Relaxed surfaces of Sc5Si3 (P63/mcm)

Miller indices refer to the conventional cell with roughly a = 7.9 Å, c = 5.8 Å. A slab's termination, or an adsorbate's site, needn't be the most stable one. Unless it was free, the lattice is the bulk crystal's, which may come from another functional.

A (0001) slab with Si2 beyond the crystal's formula (Sc40Si26), relaxed in r2SCAN:
66
Lattice="7.8887 0 0 0 13.6637 0 0 0 29.482" pbc="T T F"
Si 6.79 1.805 8.518
Sc 4.122 2.246 8.94
Sc 7.692 4.336 8.942
Si 2.356 4.124 10.148
Si 7.001 6.685 10.323
Si 3.073 0.11 10.357
Sc 1.03 11.917 10.427
Sc 5.918 0.023 10.497
Sc 0.904 1.697 10.498
Sc 1.922 6.824 10.541
Sc 4.991 8.598 10.473
Si 2.463 9.429 10.487
Si 6.405 11.035 10.486
Si 6.246 2.76 10.667
Sc 4.855 5.148 10.682
Sc 0.012 9.06 11.633
Sc 3.974 11.433 11.637
Sc 3.801 2.327 11.881
Sc 0.09 4.54 11.883
Sc 3.014 8.497 13.223
Si 5.531 9.536 13.22
Si 1.582 10.961 13.152
Sc 6.941 12.006 13.242
Si 4.768 0.017 13.277
Si 5.482 4.137 13.301
Si 0.849 6.821 13.301
Sc 5.889 6.838 13.292
Sc 1.926 13.662 13.275
Sc 6.906 1.663 13.361
Si 1.528 2.693 13.419
Sc 2.976 5.168 13.438
Sc 0.053 9.118 14.665
Sc 3.917 11.394 14.664
Sc 3.971 2.27 14.818
Sc 7.835 4.546 14.817
Sc 4.912 8.496 16.044
Si 6.361 10.971 16.062
Sc 0.983 12.001 16.121
Sc 5.962 0.002 16.207
Sc 0.948 1.658 16.24
Sc 2 6.826 16.19
Si 7.04 6.843 16.181
Si 2.407 9.527 16.181
Si 3.121 13.647 16.204
Si 6.306 2.702 16.33
Si 2.358 4.128 16.262
Sc 4.875 5.167 16.259
Sc 7.798 9.124 17.599
Sc 4.088 11.337 17.601
Sc 3.914 2.231 17.844
Sc 7.877 4.603 17.849
Sc 3.034 8.516 18.8
Si 1.642 10.904 18.815
Sc 5.966 6.84 18.941
Si 1.484 2.629 18.996
Si 5.426 4.234 18.995
Sc 2.897 5.066 19.009
Sc 6.985 11.967 18.984
Sc 1.971 13.641 18.985
Sc 6.859 1.747 19.055
Si 4.816 13.554 19.124
Si 0.888 6.978 19.159
Si 5.532 9.54 19.334
Sc 0.197 9.328 20.54
Sc 3.767 11.418 20.542
Si 1.099 11.859 20.964

A (0001) slab with Sc3Si beyond the crystal's formula (Sc38Si22), relaxed in r2SCAN:
60
Lattice="7.8887 0 0 0 13.6637 0 0 0 26.5656" pbc="T T F"
Sc 3.941 2.318 7.578
Si 4.835 0.108 8.846
Si 1.624 2.674 8.915
Si 5.425 4.143 8.924
Si 1.505 11.017 9.049
Sc 6.927 1.764 9.136
Sc 2.962 8.611 9.102
Si 5.472 9.451 9.069
Sc 6.884 11.901 9.057
Sc 2.001 13.65 9.132
Sc 2.931 5.138 9.196
Sc 5.728 6.831 9.162
Sc 3.948 11.446 10.233
Sc 7.883 4.548 10.294
Sc 0 9.061 10.262
Sc 3.969 2.264 10.455
Si 6.362 2.698 11.839
Si 2.381 4.16 11.839
Si 7.06 6.816 11.779
Sc 4.9 8.503 11.84
Si 2.368 9.53 11.772
Si 6.322 10.955 11.751
Sc 0.951 11.982 11.829
Si 3.101 -0.001 11.864
Sc 0.979 1.687 11.874
Sc 4.923 5.149 11.884
Sc 2.022 6.844 11.919
Sc 5.967 13.66 11.854
Sc 3.943 11.36 13.224
Sc 3.945 2.304 13.342
Sc 0.008 4.546 13.293
Sc 7.88 9.118 13.273
Sc 5.867 6.82 14.647
Sc 1.922 0.004 14.712
Si 4.787 0.001 14.701
Sc 6.938 1.681 14.736
Sc 2.989 5.16 14.725
Sc 2.966 8.515 14.682
Si 5.508 9.504 14.727
Si 1.527 10.965 14.727
Sc 6.91 11.977 14.692
Si 1.567 2.709 14.814
Si 5.521 4.134 14.794
Si 0.829 6.848 14.787
Sc 3.92 11.4 16.111
Sc 3.941 2.217 16.333
Sc 0 4.602 16.304
Sc 0.006 9.115 16.272
Sc 5.888 0.013 17.434
Sc 2.161 6.833 17.404
Sc 4.958 8.526 17.37
Sc 0.961 11.9 17.43
Sc 1.005 1.762 17.509
Si 6.384 2.647 17.517
Si 2.417 4.212 17.497
Sc 4.926 5.053 17.464
Si 2.464 9.521 17.642
Si 6.265 10.99 17.651
Si 3.054 13.555 17.719
Sc 3.947 11.346 18.988

A (0001) slab with Sc2Si2 beyond the crystal's formula (Sc17Si11), relaxed in r2SCAN:
28
Lattice="7.8887 0 0 -3.9444 6.8318 0 0 0 26.5656" pbc="T T F"
Si -2.804 4.856 8.465
Sc 4.142 2.309 8.895
Sc -0.126 4.399 8.895
Si 1.638 2.549 10.178
Si 0.918 6.688 10.178
Sc 3.102 4.951 10.458
Sc -1.894 6.621 10.458
Sc -0.86 1.489 10.577
Si -2.246 3.89 10.593
Sc 3.974 2.048 11.801
Sc 0.183 4.414 11.801
Sc 1.069 1.495 13.283
Si -1.443 2.499 13.283
Si 2.514 3.969 13.283
Sc -2.869 4.97 13.283
Si -0.75 6.639 13.283
Sc 2.115 6.653 13.283
Sc 3.974 2.048 14.765
Sc 0.183 4.414 14.765
Sc -0.86 1.489 15.989
Si -2.246 3.89 15.972
Sc 3.102 4.951 16.108
Sc -1.894 6.621 16.108
Si 1.638 2.549 16.388
Si 0.918 6.688 16.388
Sc 4.142 2.309 17.67
Sc -0.126 4.399 17.67
Si -2.804 4.856 18.1

A (0001) slab with ScSi beyond the crystal's formula (Sc36Si22), relaxed in r2SCAN:
58
Lattice="7.8887 0 0 0 13.6637 0 0 0 23.6492" pbc="T T F"
Si 1.514 2.6 7.616
Si 5.46 4.175 7.596
Sc 2.941 5.066 7.614
Si 0.945 6.832 7.572
Sc 5.985 6.832 7.606
Sc 2.941 8.598 7.614
Si 5.46 9.488 7.596
Si 1.514 11.063 7.616
Sc 1.837 0 7.729
Sc 6.889 1.784 7.664
Sc 6.889 11.88 7.664
Sc 3.936 2.252 8.822
Sc 0.014 4.584 8.795
Sc 0.014 9.08 8.795
Sc 3.936 11.412 8.822
Si 6.315 2.698 10.347
Si 2.387 4.12 10.346
Si 2.387 9.544 10.346
Si 6.315 10.966 10.347
Si 3.116 0 10.357
Sc 5.972 0 10.442
Sc 0.958 1.678 10.408
Sc 4.909 5.16 10.373
Sc 2.02 6.832 10.374
Si 7.063 6.832 10.381
Sc 4.909 8.503 10.373
Sc 0.958 11.985 10.408
Sc 3.944 2.297 11.825
Sc 0 4.542 11.825
Sc 0 9.121 11.825
Sc 3.944 11.367 11.825
Sc 1.917 0 13.207
Sc 6.931 1.678 13.241
Sc 6.931 11.985 13.241
Si 4.773 0 13.292
Si 1.574 2.698 13.303
Si 5.502 4.12 13.303
Sc 2.98 5.16 13.276
Si 0.825 6.832 13.268
Sc 5.868 6.832 13.275
Sc 2.98 8.503 13.276
Si 5.502 9.544 13.303
Si 1.574 10.966 13.303
Sc 3.953 2.252 14.828
Sc 3.953 11.412 14.828
Sc 7.875 4.584 14.854
Sc 7.875 9.08 14.854
Sc 6.051 0 15.92
Sc 0.999 1.784 15.985
Si 6.374 2.6 16.034
Sc 4.948 5.066 16.035
Sc 1.904 6.832 16.044
Sc 4.948 8.598 16.035
Si 6.374 11.063 16.034
Sc 0.999 11.88 15.985
Si 2.429 4.175 16.053
Si 6.944 6.832 16.077
Si 2.429 9.488 16.053
